Relaxed structures from a DFT study of perovskite CaHfO3; (111) film at -2% biaxial strain

They can include metastable forms, forms that only their symmetry keeps from distorting, and reference structures, such as a clean host or a free molecule. Many lattices were held, and may come from another functional. Learned potentials proposed many of the starting structures, and made any amorphous part.

A crystal, started in the perovskite structure (CaHfO3), relaxed in PBEsol while clamped as a (111) film:
{"group": "P2_1/c", "cell": {"a": 7.839, "b": 5.508, "c": 5.709, "beta": 91.94}, "sites": [["Ca", "4e", 0.2512, 0.0137, 0.5527], ["Hf", "2a", 0, 0, 0], ["Hf", "2b", 0.5, 0, 0], ["O", "4e", 0.0581, 0.1987, 0.3005], ["O", "4e", 0.2495, 0.6102, 0.4583], ["O", "4e", 0.4428, 0.1968, 0.2982]]}

A crystal, started in the perovskite structure (CaHfO3), relaxed in r2SCAN+rVV10 while clamped as a (111) film:
{"group": "P2_1/c", "cell": {"a": 7.842, "b": 5.511, "c": 5.711, "beta": 91.92}, "sites": [["Ca", "4e", 0.2512, 0.0132, 0.5527], ["Hf", "2a", 0, 0, 0], ["Hf", "2b", 0.5, 0, 0], ["O", "4e", 0.057, 0.1984, 0.3006], ["O", "4e", 0.2495, 0.6087, 0.4594], ["O", "4e", 0.4438, 0.1965, 0.2985]]}

A crystal, started in the perovskite structure (CaHfO3), relaxed in LDA while clamped as a (111) film:
{"group": "P2_1/c", "cell": {"a": 7.762, "b": 5.457, "c": 5.664, "beta": 91.95}, "sites": [["Ca", "4e", 0.2514, 0.0146, 0.5548], ["Hf", "2a", 0, 0, 0], ["Hf", "2b", 0.5, 0, 0], ["O", "4e", 0.0599, 0.1982, 0.3009], ["O", "4e", 0.2495, 0.6133, 0.4565], ["O", "4e", 0.4414, 0.1955, 0.2992]]}
